Relaxed point defects in Bi2O2Te (I4/mmm)

Each is one defect in a periodic cell, named by the atoms that it adds and removes. Nearby atoms may have rearranged, and its site needn't be the most stable one. Unless it was free, the lattice is the bulk crystal's, which may come from another functional.

Ga in place of one Bi atom (Bi23GaO24Te12, charge -2), relaxed in r2SCAN:
60
Lattice="7.9773 -7.9773 0 9.9716 1.9943 -6.3951 9.9716 1.9943 6.3951" pbc="T T T"
Bi 15.986 -4.011 -4.404
Bi 11.928 0.044 -4.401
O 12.024 1.995 -3.258
O 15.912 -5.981 -3.237
O 9.976 -3.972 -3.156
O 13.973 -3.986 -3.16
O 17.946 -3.982 -3.209
O 21.934 -3.998 -3.163
O 11.965 -1.977 -3.202
O 15.951 -2.011 -3.211
O 5.986 0.001 -3.164
O 9.977 -0.021 -3.202
O 13.943 -0.015 -3.163
O 17.942 -0.022 -3.16
Bi 9.952 -6.002 -2.005
Bi 14.008 -5.987 -1.991
Ga 17.941 -5.963 -1.996
Bi 17.954 -2.063 -1.997
Bi 5.969 -2.02 -1.975
Bi 13.963 -2.005 -2.003
Bi 21.951 -1.994 -1.971
Bi 9.97 -1.934 -1.992
Bi 13.917 1.979 -2
Bi 17.961 1.99 -2.001
Te 7.98 -7.973 0.002
Te 7.958 -3.986 -0.001
Te 11.963 -3.983 0.038
Te 23.946 -3.987 -0.034
Te 3.984 -0.009 -0.038
Te 15.949 -0.006 0.03
Te 19.947 0.015 -0.038
Te 15.919 -3.947 0.106
Te 19.994 -3.933 0.1
Te 7.933 -0.051 0.093
Te 11.995 -0.044 0.101
Bi 17.945 -5.98 1.847
Bi 6.024 -1.958 1.941
Bi 13.951 -1.982 1.881
Bi 9.95 -6.014 1.988
Bi 13.957 -5.966 1.957
Bi 9.98 -1.993 1.957
Bi 17.933 -1.979 1.959
Bi 21.887 -2.013 1.956
Bi 13.958 1.993 1.961
Bi 17.974 2.039 2.002
O 17.955 -3.988 3.148
O 9.963 0.006 3.149
O 15.955 -5.992 3.203
O 9.967 -4.008 3.181
O 13.954 -4.001 3.175
O 21.946 -3.975 3.182
O 11.947 -2.009 3.23
O 15.972 -1.991 3.227
O 5.968 -0.01 3.181
O 13.958 0.015 3.178
O 17.949 0.024 3.183
O 11.966 1.997 3.205
Bi 15.941 -3.996 4.403
Bi 11.97 -0.022 4.406
Te 13.952 -1.994 6.297

Ga in place of one Bi atom (Bi23GaO24Te12), relaxed in r2SCAN:
60
Lattice="7.9773 -7.9773 0 9.9716 1.9943 -6.3951 9.9716 1.9943 6.3951" pbc="T T T"
Bi 15.871 -3.865 -4.513
Bi 11.856 0.112 -4.3
O 16 -5.926 -3.379
O 17.913 -3.994 -3.328
O 13.963 -3.973 -3.193
O 21.938 -4.042 -3.161
O 8.022 -1.982 -3.21
O 15.932 -1.996 -3.239
O 11.882 -1.901 -3.191
O 6.026 -0.02 -3.163
O 17.949 -0.004 -3.155
O 15.928 1.996 -3.164
O 9.966 -3.971 -3.117
O 13.858 0.072 -3.132
O 11.729 2.091 -3.078
O 9.87 0.207 -3.01
Ga 17.779 -5.809 -2.53
Bi 13.977 -5.874 -1.967
Bi 5.976 -2.005 -1.97
Bi 17.878 -2.019 -1.986
Bi 21.951 -1.992 -1.985
Bi 13.895 -1.93 -2.025
Bi 9.949 -6.004 -1.95
Bi 9.939 -1.921 -1.908
Bi 13.907 2.028 -1.899
Bi 17.984 2.015 -1.943
Te 16.448 -4.491 -0.438
Te 12.157 -4.022 -0.051
Te 15.97 -0.213 -0.064
Te 23.941 -4.109 -0.034
Te 8.059 -4.025 -0.006
Te 3.999 -0.063 0.027
Te 19.966 -0.02 0.035
Te 7.949 -0.169 0.134
Te 11.979 -0.041 0.105
Te 20.042 -3.963 0.167
Bi 10.031 1.968 1.944
Bi 13.935 -6.028 2.021
Bi 9.93 -5.939 1.979
Bi 9.92 -1.957 1.997
Bi 21.835 -1.995 1.956
Bi 5.992 -1.88 1.953
Bi 13.884 -1.901 1.973
Bi 17.997 -1.945 2.022
Bi 17.909 2.049 1.991
Bi 13.955 2.055 2.018
O 15.971 -6.012 3.199
O 10.001 -4.029 3.176
O 13.979 -4.034 3.156
O 17.972 -4.01 3.156
O 21.943 -3.974 3.182
O 15.997 -2.02 3.214
O 9.996 -0.032 3.205
O 13.974 -0.008 3.196
O 11.998 -2.019 3.254
O 12.004 1.977 3.264
Bi 15.957 -3.998 4.374
Bi 11.969 -0.009 4.49
Te 9.988 1.953 6.309
Te 13.967 -2.022 6.353

Ga in place of one Bi atom (Bi23GaO24Te12, charge -1, atomic moments summing to 0.7 μB), loosely relaxed in r2SCAN:
60
Lattice="7.9773 -7.9773 0 9.9716 1.9943 -6.3951 9.9716 1.9943 6.3951" pbc="T T T"
Bi 15.955 -3.983 -4.431
Bi 11.957 0.012 -4.422
O 11.973 -5.974 -3.189
O 16.028 -5.976 -3.214
O 17.951 -4.061 -3.182
O 13.979 -4.002 -3.169
O 21.918 -4.015 -3.159
O 7.989 -1.963 -3.208
O 11.952 -1.972 -3.214
O 15.961 -2.019 -3.214
O 19.929 -2.02 -3.208
O 6 0.019 -3.161
O 13.936 0 -3.17
O 9.972 0.074 -3.173
O 11.893 1.992 -3.223
O 15.943 1.989 -3.197
O 9.966 -3.97 -3.141
O 17.951 -0.023 -3.149
Ga 17.945 -5.982 -2.408
Bi 9.951 -6.003 -1.983
Bi 14.024 -5.976 -1.959
Bi 17.944 -2.072 -1.966
Bi 5.962 -2.017 -1.97
Bi 13.96 -2.006 -1.993
Bi 21.951 -1.996 -1.966
Bi 9.973 -1.925 -1.961
Bi 13.899 1.963 -1.966
Bi 17.963 1.995 -1.984
Te 7.972 -3.984 0.027
Te 11.98 -3.989 -0.001
Te 23.941 -3.986 -0.008
Te 4.006 -0.017 0.001
Te 15.942 0.001 -0.002
Te 19.94 0.008 0.011
Te 15.939 -3.965 0.067
Te 19.966 -3.965 0.077
Te 7.955 -0.022 0.084
Te 11.984 -0.021 0.071
Bi 17.947 -5.975 1.847
Bi 13.952 -1.982 1.901
Bi 9.966 -5.988 1.98
Bi 13.956 -5.979 1.978
Bi 9.968 -1.99 1.975
Bi 17.945 -1.982 1.978
Bi 21.879 -2.027 1.966
Bi 6.033 -1.944 1.951
Bi 13.952 2.011 1.982
Bi 17.948 2.015 1.983
O 15.952 -5.991 3.206
O 13.944 -4 3.178
O 17.953 -3.986 3.157
O 11.946 -2.011 3.237
O 15.972 -1.987 3.233
O 9.966 0.006 3.154
O 13.967 0.014 3.18
O 11.969 1.997 3.214
Bi 15.952 -4.009 4.396
Bi 11.958 -0.007 4.401
Te 17.952 -5.977 6.348
Te 13.96 -2 6.358
